Relaxed structures: amorphous As20Sb6Se74

A learned potential made each cell by melting and quenching, and DFT then relaxed it at 0 K.

A cell of the glass, with its volume free (As20Sb6Se74), relaxed in r2SCAN+rVV10:
100
Lattice="14.4005 0 0 0 14.4005 0 0 0 14.4005" pbc="T T T"
Se 9.806 12.056 0.191
Se 13.871 3.521 0.388
Se 10.608 8.512 0.418
Se 13.099 11.948 0.492
Se 2.04 0.999 0.626
As 14.286 8.14 0.608
Se 12.621 1.525 0.81
Se 5.434 0.791 0.869
Sb 9.322 6.293 1.156
Se 7.801 12.759 1.152
Se 11.395 13.086 1.646
Se 4.793 6.194 1.777
Se 5.406 9.798 1.803
As 3.302 4.316 1.903
Se 12.343 8.935 1.928
Se 1.575 9.232 1.904
Se 7.719 9.621 1.916
Se 1.23 5.559 2.21
Se 11.823 5.479 2.615
Sb 10.463 3.341 2.845
Se 3.082 12.475 2.946
Se 8.239 7.658 3.161
Se 5.159 11.56 3.47
As 1.837 7.46 3.588
Se 0.835 1.311 3.749
Se 4.225 7.128 3.83
As 3.271 1.425 3.852
Se 14.217 11.438 4.082
Se 3.654 3.792 4.202
Se 9.874 11.495 4.202
Se 8.765 4.484 4.564
Se 11.967 2.257 4.676
Se 13.438 7.984 5.02
As 1.9 12.06 5.04
Sb 13.455 4.351 5.139
Se 11.226 13.158 5.224
Se 2.837 9.846 5.54
Se 7.537 13.597 5.594
As 11.205 7.273 5.695
As 8.798 2.446 5.756
Se 6.354 2.135 5.866
Se 6.973 9.872 5.94
Se 13.011 11.941 6.071
As 0.784 0.903 6.153
Se 3.211 0.941 6.236
As 8.663 11.501 6.293
Se 1.962 6.414 6.477
Se 6.233 6.467 6.605
Se 11.89 5.414 7.041
Se 0.217 3.025 7.143
As 0.133 7.8 7.182
Se 10.882 9.235 7.272
As 6.512 0.333 7.447
Se 1.408 9.863 7.419
Se 5.207 4.562 7.476
Se 4.287 12.045 7.507
Se 8.288 6.62 7.659
Se 8.954 3.229 8.012
Sb 5.959 10.176 8.428
Sb 2.975 5.46 8.715
Se 8.431 1.106 8.836
Se 12.248 1.114 8.86
Se 7.52 12.202 9.084
Se 1.905 13.68 9.249
Se 10.39 8.599 9.441
Se 8.058 8.081 9.637
As 4.247 13.201 9.595
Se 4.255 7.343 9.898
Se 13.563 9.229 10.006
As 12.93 6.894 10.142
Se 11.204 13.823 10.115
Se 3.081 2.693 10.169
Se 12.959 2.78 10.345
Se 0.633 5.587 10.608
Se 11.201 4.274 10.718
Se 4.072 11.007 10.688
Se 13.018 12.451 10.764
Se 1.659 0.872 10.967
Se 5.148 2.604 11.296
As 2.573 8.371 11.422
As 8.367 12.094 11.373
As 7.141 5.398 12.13
Se 7.844 9.969 12.074
Se 6.488 13.64 12.121
As 12.522 9.599 12.166
Se 12.125 7.193 12.374
Se 1.744 6.355 12.507
As 4.988 11.028 12.941
Se 8.322 3.453 13.038
Se 10.55 4.13 13.015
Se 5.138 4.268 12.977
Sb 13.877 13.641 12.976
Se 11.823 0.79 13.113
Se 4.045 8.748 13.273
Se 0.256 9.9 13.328
As 3.829 0.165 13.56
Se 1.327 2.756 13.564
Se 7.434 7.118 13.739
Se 3.098 12.3 13.937
As 7.477 0.232 14.103

A cell of the glass, with its volume free (As20Sb6Se74), relaxed in r2SCAN+rVV10:
100
Lattice="14.5158 0 0 0 14.5158 0 0 0 14.5158" pbc="T T T"
As 14.039 6.401 0.094
Se 12.42 8.21 0.059
As 5.115 14.001 0.238
Se 10.195 11.293 0.521
As 12.065 12.81 0.812
As 3.639 7.208 1.166
Se 8.911 7.708 1.515
Se 6.724 10.799 1.463
Se 2.293 9.109 1.696
Sb 8.411 12.725 1.743
Se 4.785 3.098 1.942
Se 6.856 4.212 1.882
Se 10.122 3.348 1.952
Se 4.968 12.248 1.979
Se 5.256 0.796 2.282
Se 12.25 10.027 2.785
Se 12.134 4.073 2.937
Se 5.268 7.673 2.935
Se 11.76 13.886 2.944
Se 0.352 0.813 3.373
Se 9.283 1.699 3.358
As 11.708 6.492 3.363
Se 2.139 2.3 3.504
Se 1.273 4.471 3.625
Se 9.311 6.563 3.608
Se 14.169 9.111 3.863
Se 4.67 6.018 4.458
Se 2.625 10.582 4.57
Sb 12.051 11.888 4.617
Se 7.732 2.936 4.812
Se 9.511 11.338 4.77
Se 4.816 10.375 5.312
Se 6.15 1.351 5.387
Se 2.783 7.131 5.477
Se 12.511 6.291 5.62
Se 8.919 13.494 5.636
Se 0.057 14.462 5.571
Se 11.432 1.758 5.935
As 1.392 5.206 5.945
As 13.01 8.673 5.929
Se 2.256 13.663 5.963
Se 5.412 12.505 6.114
Se 9.34 5.563 6.622
As 1.294 10.827 6.629
Sb 8.409 8.007 6.917
Se 10.79 14.108 6.906
Se 3.18 3.872 6.982
Se 0.514 8.487 7.206
As 7.161 4.782 7.303
Se 6.825 0.485 7.514
Se 12.071 2.844 7.839
Se 14.474 2.455 7.886
Se 2.763 0.09 8.099
Se 6.408 6.954 8.166
Se 2.975 10.475 8.295
As 3.242 5.662 8.602
Sb 4.454 12.638 8.599
Se 6.769 10.423 8.661
Se 12.073 11.152 8.802
Se 8.285 12.254 8.823
Se 5.922 2.103 8.996
As 11.557 6.867 9.017
Se 9.855 8.57 9.039
Se 13.921 12.592 9.086
Se 7.854 3.461 9.214
Se 0.882 5.746 9.388
Se 0.477 3.504 9.897
Se 4.143 4.239 10.289
Se 10.542 5.059 10.282
As 0.568 10.884 10.359
Se 12.945 7.978 10.659
Se 6.881 9.648 10.934
As 11.743 10.037 11.031
Se 9.468 14.442 11.036
As 9.044 12.061 11.115
Sb 8.382 6.158 11.231
Se 2.266 12.247 11.381
Se 12.444 1.903 11.482
As 1.161 14.364 11.6
Se 3.317 0.902 11.658
Se 4.64 6.08 11.799
As 11.635 14.244 12.13
Se 6.876 11.673 12.179
Se 13.517 11.033 12.253
Se 9.331 8.065 12.814
Se 12.841 5.178 12.914
Se 8.355 4.244 13.021
Se 3.65 9.969 13.028
Se 1.263 7.292 13.13
Se 1.274 3.598 13.265
Se 4.547 4.596 13.653
Sb 13.375 2.76 13.803
As 2.642 1.724 13.875
Se 5.032 8.249 13.925
Se 0.896 0.014 14.047
As 1.488 9.517 14.018
Se 7.396 13.988 14.103
As 6.737 5.438 14.326
Se 11.059 0.295 14.41
As 10.459 6.731 14.454

A cell of the glass, with its volume free (As20Sb6Se74), relaxed in r2SCAN+rVV10:
100
Lattice="14.5313 0 0 0 14.5313 0 0 0 14.5313" pbc="T T T"
Se 7.947 14.362 0.167
Se 2.349 0.617 0.285
As 11.173 10.518 0.383
As 7.017 12.162 0.535
Se 9.067 5.142 0.668
Se 10.873 2.073 1.239
Se 3.058 9.82 1.252
Se 12.46 6.918 1.372
As 2.833 4.397 1.645
Se 7.08 1.179 1.853
Se 13.129 4.67 1.854
Se 12.986 1.395 2.092
Se 10.485 11.91 2.234
Se 8.724 8.801 2.47
As 5.106 9.966 2.489
Se 1.905 6.334 2.681
Se 5.002 4.097 2.777
Sb 9.966 6.531 2.75
Se 13.303 8.304 2.926
Se 1.534 10.076 3.032
As 13.529 12.565 3.258
Se 4.832 12.171 3.446
Se 1.193 13.728 3.476
Se 8.754 1.167 3.58
Se 1.191 2.85 3.772
As 10.237 10.059 3.863
Se 12.457 0.121 4.016
Se 4.231 0.923 4.012
Se 8.471 4.836 3.99
Sb 0.015 5.132 4.043
Se 6.076 7.02 4.432
Se 4.38 8.638 4.362
Sb 2.631 11.827 4.733
As 4.296 3.137 4.873
Se 11.217 7.213 5.143
Se 8.482 11.165 5.16
Se 11.501 3.444 5.274
Se 13.69 11.304 5.3
Se 7.489 0.927 5.524
Sb 0.674 0.709 5.638
Se 9.96 12.92 5.749
Se 3.347 0.028 6.01
Se 6.528 3.012 6.025
Se 2.689 6.083 6.14
Sb 9.805 5.289 6.151
Se 7.457 7.765 6.228
Se 14.108 12.978 6.919
Se 5.4 10.864 7.124
Se 12.817 3.306 7.212
Se 3.829 7.593 7.529
Se 1.295 4.912 7.621
As 10.989 9.914 7.643
Se 11.356 1.454 7.835
As 6.013 6.573 7.8
As 2.295 2.746 8.112
As 9.85 13.455 8.083
Se 13.074 8.976 8.503
As 3.764 11.891 8.577
Se 7.515 13.591 8.614
As 11.873 6.903 8.673
Se 9.76 8.146 8.751
Se 2.086 10.156 8.768
As 6.999 11.226 8.9
As 7.786 2.626 9.241
Se 4.061 3.925 9.281
Se 10.634 11.581 9.355
Se 6.316 8.097 9.619
As 14.293 0.507 9.779
Se 8.326 4.866 9.84
Se 0.618 2.774 9.859
Se 0.793 11.691 10.003
Se 11.945 0.998 10.063
Se 5.557 2.374 10.233
Se 5.227 11.561 10.505
Se 12.202 4.123 10.837
Se 12.411 6.53 10.979
Se 4.991 6.742 11.043
Se 8.464 1.186 11.146
Se 3.289 14.127 11.421
Se 1.301 5.57 11.796
Sb 6.903 5.265 12.015
Se 14.309 0.007 12.139
Se 1.694 7.823 12.055
Se 1.403 11.189 12.227
As 1.859 1.222 12.542
Se 8.18 7.459 12.546
Se 3.364 4.597 12.634
As 13.907 9.989 12.742
As 5.299 14.337 12.729
Se 8.954 2.674 12.93
Se 8.034 11.291 13.022
Se 12.625 3.704 13.118
Se 10.292 11.921 13.169
As 11.143 1.769 13.382
Se 10.031 6.305 13.414
Se 0.511 8.319 14.073
Se 4.827 12.397 14.069
Se 4.454 1.507 14.306
Se 3.955 5.814 14.514
Se 13.319 11.541 14.495

A cell of the glass, with its volume free (As20Sb6Se74), relaxed in r2SCAN+rVV10:
100
Lattice="14.3805 0 0 0 14.3805 0 0 0 14.3805" pbc="T T T"
Se 5.284 2.512 0.282
Se 12.72 10.574 0.339
Se 8.154 11.813 0.278
As 9.078 9.59 0.503
As 10.697 5.377 0.722
As 3.011 13.149 1.01
Se 13.922 0.295 1.268
Se 1.798 6.399 1.26
As 2.159 4.012 1.456
Se 6.38 0.021 1.724
Se 12.681 4.436 1.686
Se 10.966 10.255 1.874
Se 2.523 10.895 1.921
As 7.274 5.551 1.989
Se 9.198 4.058 2.097
Se 1.628 0.367 2.35
Se 10.797 14.368 2.467
Se 7.861 9.27 2.579
Se 4.858 8.127 2.651
As 12.843 13.244 2.922
Se 4.501 13.636 2.897
Se 8.695 7.16 3.14
Se 2.901 6.974 3.281
Se 4.32 10.354 3.331
As 12.406 5.989 3.509
Se 0.915 3.5 3.57
Se 9.441 13.087 3.939
Sb 7.733 0.692 3.965
Se 5.207 2.557 4.302
Se 0.231 5.553 4.445
Se 10.927 4.622 4.913
Se 0.023 9.239 4.889
Se 6.636 4.271 5.112
As 12.247 10.293 5.075
Se 0.929 11.384 5.1
Se 13.488 14.162 5.096
Se 10.957 8.277 5.281
Se 2.766 0.439 5.726
Se 6.406 13.73 5.694
As 11.797 1.299 5.88
Se 8.266 3.082 6.348
As 4.981 1.236 6.369
Se 3.853 10.616 6.378
Se 2.593 7.634 6.508
Se 13.539 2.78 6.63
Se 5.851 9.625 6.683
As 12.266 4.824 6.889
Se 8.409 6.616 6.952
Se 4.751 7.137 6.984
As 0.104 12.05 7.338
Se 12.346 10.945 7.411
Se 2.992 3.391 7.588
As 10.338 7.946 7.627
Se 9.066 9.974 7.816
As 1.956 1.227 7.88
Se 11.802 0.437 8.157
As 8.5 4.583 8.29
Se 10.092 13.232 8.294
Se 10.743 3.906 8.569
Se 0.977 10.232 8.661
Se 3.155 11.05 8.735
Se 8.193 0.102 9.023
Se 3.85 0.104 9.079
Se 2.04 6.802 9.123
Sb 7.456 8.738 9.441
As 4.398 7.275 9.471
Se 5.417 5.141 9.816
As 3.45 3.696 9.931
Se 12.75 6.512 10.244
Se 4.995 1.793 10.259
Se 0.051 2.923 10.322
Se 0.125 13.629 10.286
Se 11.808 10.01 10.724
Se 8.958 7.083 10.76
Se 7.155 10.897 10.862
Sb 2.416 12.865 11.404
Sb 8.532 0.065 11.599
Se 11.112 0.852 11.64
Se 1.941 6.281 11.611
Se 7.7 2.51 11.753
As 0.008 1.056 11.86
Sb 11.268 7.787 11.921
As 0.609 8.297 12.002
Sb 13.9 4.936 12.128
Se 10.419 11.337 12.109
Se 6.21 9.485 12.514
Se 2.292 0.766 12.686
Se 10.877 4.197 12.956
Se 4.546 4.155 13.14
Se 2.459 9.443 13.055
Se 5.054 12.996 13.206
Se 1.174 11.4 13.287
Se 11.996 12.444 13.495
Se 11.081 1.915 13.693
Se 13.819 7.269 13.837
Se 7.62 2.498 14.088
Se 0.8 3.261 14.081
Se 4.988 6.259 14.088
Se 7.342 6.431 14.132
As 5.852 11.068 14.299

A cell of the glass, with its volume free (As20Sb6Se74), relaxed in r2SCAN+rVV10:
100
Lattice="14.4615 0 0 0 14.4615 0 0 0 14.4615" pbc="T T T"
Se 2.836 5.025 0.102
Sb 5.231 10.446 0.122
Se 9.167 13.029 0.251
Se 4.089 8.105 0.418
Se 6.583 2.81 0.593
As 8.725 9.921 0.991
Se 6.432 5.033 1.273
Se 2.439 13.515 1.908
As 1.574 1.303 2.083
As 12.579 2.557 2.258
Se 9.666 8.067 2.254
Se 6.055 10.169 2.623
Se 10.549 1.314 2.83
As 4.211 8.554 2.764
Se 11.583 11.895 2.831
Se 8.217 4.905 2.855
Se 2.362 10.186 2.869
Se 13.849 0.647 2.955
Se 3.736 4.974 2.989
Se 0.57 6.675 2.956
Se 5.171 1.767 3.169
Se 7.134 0.615 3.607
Se 8.024 7.077 3.616
Se 1.475 4.652 3.726
Se 13.247 9.064 3.728
Se 12.64 4.136 4.101
Se 9.726 11.254 4.078
Se 13.416 11.412 4.187
Se 3.052 13.652 4.184
As 3.467 11.269 4.708
Se 9.779 2.395 4.801
As 0.61 8.11 4.907
Se 5.031 5.136 5.035
Se 9.47 13.409 5.13
As 4.501 2.817 5.323
Se 11.858 2.731 5.811
Sb 5.895 14.036 5.894
Se 4.13 8.573 6.434
Se 1.789 11.472 6.392
Se 13.863 6.62 6.453
Se 10.224 5.919 6.568
Se 10.492 8.264 6.574
Se 6.258 2.039 6.73
Se 5.867 10.14 6.692
Se 1.216 0.927 6.859
Se 8.045 12.938 6.918
Se 13.649 14.258 6.987
Se 7.955 5.621 7.076
As 2.277 4.397 7.315
Se 13.053 10.375 7.569
As 2.34 9.562 7.809
Se 0.508 2.937 7.975
Se 1.065 6.353 8.072
Se 4.461 13.355 8.104
Sb 12.113 8.221 8.69
Se 9.024 10.097 8.698
As 4.013 1.162 8.75
Se 11.226 12.996 8.799
As 5.997 9.523 9.034
Se 7.764 4.734 9.247
As 13.473 13.602 9.33
As 10.08 0.578 9.433
Se 4.484 6.566 9.415
Se 14.285 11.298 9.372
Se 3.414 4.387 9.483
Se 3.738 10.272 9.648
Se 7.34 11.325 9.872
Se 5.967 1.453 10.12
Se 11.893 1.926 10.142
Se 11.73 5.415 10.529
As 7.866 6.815 10.494
Se 10.454 9.38 10.457
Se 2.362 0.858 10.609
Se 0.119 8.194 10.689
As 2.534 12.949 10.979
Sb 10.156 3.56 11.338
Se 5.592 6.71 11.454
Se 8.887 14.263 11.459
Se 4.853 12.799 11.744
Se 0.412 4.358 12.112
Sb 4.719 2.158 12.234
As 11.172 6.915 12.332
Se 8.86 6.15 12.606
Sb 1.654 6.61 12.567
As 13.914 9.517 12.557
Se 12.307 12.676 12.671
Se 7.16 3.014 12.782
As 10.063 11.729 12.853
Se 1.293 12.958 13.04
Se 7.345 9.428 13.499
Se 1.434 10.647 13.47
Se 4.885 14.283 13.524
Se 12.061 0.398 13.569
As 9.691 0.633 13.593
Se 10.786 3.555 13.93
Se 1.307 1.591 14.182
Se 11.972 5.604 14.204
Se 14.451 7.837 14.213
Se 10.805 9.831 14.25
As 0.719 3.936 14.452

A cell of the glass, with its volume free (As20Sb6Se74), relaxed in r2SCAN+rVV10:
100
Lattice="14.3637 0 0 0 14.3637 0 0 0 14.3637" pbc="T T T"
As 3.854 2.282 0.144
Se 11.513 13.547 0.067
Se 1.983 13.674 0.215
Se 1.48 1.589 0.353
Se 10.127 2.603 0.486
Se 3.732 4.62 0.54
As 7.988 10.13 0.505
Se 6.743 0.626 0.807
Se 13.583 10.584 0.972
Se 7.718 5.513 1.055
Se 3.225 10.38 1.117
Se 13.345 5.109 1.235
Se 5.125 11.614 1.224
As 11.302 11.404 1.276
Se 13.224 14.211 1.532
Se 3.703 8.094 1.809
Se 1.402 7.7 2.029
Se 7.827 8.767 2.508
Se 7.457 13.588 2.598
Se 9.251 2.587 2.714
Se 0.973 3.423 2.735
As 9.398 5.033 2.692
As 3.12 4.254 2.885
Se 13.02 6.379 3.209
Se 4.474 2.148 3.312
Se 5.563 12.474 3.473
Se 1.904 13.717 3.559
Se 12.236 0.113 3.667
Se 5.865 5.599 3.799
Se 11.04 9.213 4.05
As 8.902 10.367 3.962
Se 14.288 10.953 4
As 0.872 6.599 4.14
Se 12.311 2.369 4.387
Se 3.35 10.53 4.461
Se 8.111 5.823 4.596
Se 3.181 0.987 4.819
As 12.019 11.284 4.792
As 5.038 8.893 4.967
As 9.11 0.018 5.318
Se 0.036 2.441 5.492
As 0.792 12.711 5.468
Se 8.712 2.392 5.643
As 4.476 5.24 5.767
Se 14.193 8.125 5.787
Se 8.365 9.342 6.077
Se 11.589 5.536 6.259
Se 3.64 7.451 6.31
Se 2.566 11.428 6.539
Se 6.247 10.219 6.585
Sb 6.403 1.739 6.691
Se 7.283 13.609 6.7
Se 11.09 14.259 6.737
Se 13.75 6.249 7.096
Se 12.528 10.852 7.1
Se 6.316 4.833 7.275
Se 14.123 1.214 7.502
As 10.554 12.137 7.703
Se 3.724 0.474 8.069
Se 10.424 5.052 8.215
Se 3.223 2.755 8.345
Se 10.935 2.758 8.525
Se 0.577 12.636 8.881
As 13.3 2.948 8.969
Se 2.783 5.786 9.007
Se 6.974 2.2 9.216
As 5.178 3.926 9.273
Se 8.068 11.188 9.51
Se 4.416 11.787 9.578
Se 6.156 7.395 9.657
Se 11.265 12.949 9.844
As 3.827 8.052 9.962
Se 0.532 10.608 10.035
Se 11.063 9.48 10.252
Sb 2.568 13.84 10.294
Sb 6.736 13.737 10.473
Se 12.639 5.926 10.587
Se 13.351 1.392 10.844
As 9.945 11.408 11.108
Sb 7.185 9.208 11.159
Se 1.234 1.665 11.331
As 2.118 5.319 11.278
Se 9.584 7.976 11.29
Se 4.557 10.31 11.359
Se 0.22 6.805 11.58
Se 9.289 4.715 11.776
Se 8.579 0.732 11.883
As 13.892 11.639 11.978
Se 4.642 0.227 12.067
Se 4.292 2.572 12.119
Se 3.387 7.19 12.19
Se 1.84 12.225 12.608
Sb 11.724 4.562 12.664
Se 6.74 12.168 12.705
Se 13.64 9.584 13.215
Sb 7.989 3.525 13.706
Se 6.827 8.39 13.682
As 8.268 13.681 13.789
Se 10.327 9.811 14.134
Se 11.787 6.516 14.357
